Relaxed crystal structures

HfTe2 (P-3m1), relaxed in optB88-vdW:
{"group": "P-3m1", "cell": {"a": 3.979, "c": 6.772}, "sites": [["Hf", "1a", 0, 0, 0], ["Te", "2d", "1/3", "2/3", 0.261]]}
